Crystal record: Ca2MgAsClI2 (Pm)

This crystal was modelled from Zn3AsClI2 (Pm; itself a constructed crystal) by replacing 33.3% of the Zn by Mg in an ordered pattern, then replacing Zn by Ca.

How was it computed?
The geometry is from r2SCAN (our DFT code, 500 eV cutoff) under symmetry constraints. Values from the hybrid HSE06 (our DFT code) and PBEsol (our DFT code) follow a separate relaxation.

Computing times, on virtual CPUs of a shared AMD EPYC server
Method | k-points | One run
r2SCAN (our DFT code) | 4×7×4 | 2 min on 1 CPU
PBEsol (our DFT code) | 4×7×4 | 76 s on 1 CPU
DD-r2SCANH+SOC (our DFT code) | 2×4×2 | 4.3 min on 4 CPUs
HSE06 (our DFT code) | 3×4×3 | 74 s on 2 CPUs
One run is the wall time to compute the 7-atom cell from scratch, at fixed geometry with those k-points, plus any analysis of its bands, orbitals and charges, which differs between methods. One run of DD-r2SCANH+SOC (our DFT code) leaves out the run for its permittivity. Semilocal runs correct the energies, forces and stresses of HSE06 (our DFT code) for a coarse k-mesh, and a single run's time leaves them out.

An atom moved by 1.0 Å as the cell relaxed, so its bonds may not be those that it was built with. The cell's proportions changed by 37% as it relaxed. A machine-learned potential finds that this structure, once disturbed, distorts and gains at least 98 meV per atom. Spin-orbit coupling is left out of the properties listed below, though the crystal holds I. The formation energy's elemental references include the I2 molecule. The HSE06 k-mesh is coarse, which can put its gap about 0.05 eV off.

Where are the atoms?
The crystal is monoclinic (Pm). Its primitive cell in fractional coordinates:
a, b, c = 7.183, 4.531, 8.256 Å; α, β, γ = 90°, 105.69°, 90°
Cl 0.178 0.5 0.1252
Mg 0.0055 0 0.0492
Ca 0.7444 0 0.4479
Ca 0.4748 0.5 0.9589
As 0.6866 0 0.1071
I 0.1258 0 0.7413
I 0.5461 0.5 0.5854

What does the calculation predict?
Method | Band gap (eV) | Formation energy (eV/atom) | Volume per atom (Å³) | Harmonic-mean electron mass (m_e)
r2SCAN | 1.59 | −1.562 | 36.96 | 0.380
HSE06 | 1.93 | −1.453 | 37.49 | 0.348
PBEsol | 1.13 | −1.358 | 35.85 | 0.336

In r2SCAN the gap is direct; the valence edge is mainly As p; the conduction edge is mainly Mg s and Ca s. The hybrid DD-r2SCANH+SOC in our DFT code disagrees on the band gap, giving 2.83 eV.

What is known of its stability?
At 0 K, r2SCAN finds a vibration that is very soft or unstable, though BEEF-vdW in the program VASP finds no imaginary vibration at the zone centre.